Relaxed structures: Ta2C

In Ta2C, every Ta atom was replaced by Zr or Hf. Each began in the structure of Ta2C, and the atoms and the lattice relaxed within its symmetry.

Ta2C (P-31m), relaxed in SG4 (VASP):
{"group": "P-31m", "cell": {"a": 5.376, "c": 4.895}, "sites": [["C", "1a", 0, 0, 0], ["C", "2d", "1/3", "2/3", 0.5], ["Ta", "6k", 0, 0.3373, 0.2482]]}

Ta2C (P-31m), relaxed in rVV10 (VASP):
{"group": "P-31m", "cell": {"a": 5.46, "c": 4.965}, "sites": [["C", "1a", 0, 0, 0], ["C", "2d", "1/3", "2/3", 0.5], ["Ta", "6k", 0, 0.3375, 0.2474]]}

Ta2C (P-31m), relaxed in rSCAN (VASP):
{"group": "P-31m", "cell": {"a": 5.405, "c": 4.907}, "sites": [["C", "1a", 0, 0, 0], ["C", "2d", "1/3", "2/3", 0.5], ["Ta", "6k", 0, 0.3381, 0.2473]]}

Zr2C (P-31m), relaxed in rVV10 (VASP):
{"group": "P-31m", "cell": {"a": 5.767, "c": 5.401}, "sites": [["C", "1a", 0, 0, 0], ["C", "2d", "1/3", "2/3", 0.5], ["Zr", "6k", 0, 0.3323, 0.2562]]}

Zr2C (P-31m), relaxed in rSCAN (VASP):
{"group": "P-31m", "cell": {"a": 5.73, "c": 5.364}, "sites": [["C", "1a", 0, 0, 0], ["C", "2d", "1/3", "2/3", 0.5], ["Zr", "6k", 0, 0.3322, 0.2574]]}

Hf2C (P-31m), relaxed in SG4 (VASP):
{"group": "P-31m", "cell": {"a": 5.584, "c": 5.265}, "sites": [["C", "1a", 0, 0, 0], ["C", "2d", "1/3", "2/3", 0.5], ["Hf", "6k", 0, 0.3327, 0.2546]]}

Hf2C (P-31m), relaxed in rVV10 (VASP):
{"group": "P-31m", "cell": {"a": 5.671, "c": 5.337}, "sites": [["C", "1a", 0, 0, 0], ["C", "2d", "1/3", "2/3", 0.5], ["Hf", "6k", 0, 0.3327, 0.2537]]}

Hf2C (P-31m), relaxed in rSCAN (VASP):
{"group": "P-31m", "cell": {"a": 5.616, "c": 5.28}, "sites": [["C", "1a", 0, 0, 0], ["C", "2d", "1/3", "2/3", 0.5], ["Hf", "6k", 0, 0.3326, 0.2545]]}

Hf2C (P-31m), held on the lattice of Ta2C, relaxed in r2SCAN (our DFT code):
{"group": "P-31m", "cell": {"a": 5.404, "c": 4.908}, "sites": [["C", "1a", 0, 0, 0], ["C", "2d", "1/3", "2/3", 0.5], ["Hf", "6k", 0, 0.3332, 0.2504]]}

Hf2C (P-31m), held on the lattice of Ta2C, relaxed in PBEsol (our DFT code):
{"group": "P-31m", "cell": {"a": 5.373, "c": 4.891}, "sites": [["C", "1a", 0, 0, 0], ["C", "2d", "1/3", "2/3", 0.5], ["Hf", "6k", 0, 0.3335, 0.2502]]}

Hf2C (P-31m), held on the lattice of Ta2C, relaxed in rVV10 (VASP):
{"group": "P-31m", "cell": {"a": 5.46, "c": 4.966}, "sites": [["C", "1a", 0, 0, 0], ["C", "2d", "1/3", "2/3", 0.5], ["Hf", "6k", 0, 0.3333, 0.2502]]}

Hf2C (P-31m), held on the lattice of Ta2C, relaxed in rSCAN (VASP):
{"group": "P-31m", "cell": {"a": 5.405, "c": 4.906}, "sites": [["C", "1a", 0, 0, 0], ["C", "2d", "1/3", "2/3", 0.5], ["Hf", "6k", 0, 0.3331, 0.2507]]}

Hf2C (P-31m), held on the lattice of Ta2C, relaxed in HSE06 (our DFT code):
{"group": "P-31m", "cell": {"a": 5.393, "c": 4.899}, "sites": [["C", "1a", 0, 0, 0], ["C", "2d", "1/3", "2/3", 0.5], ["Hf", "6k", 0, 0.3331, 0.2506]]}
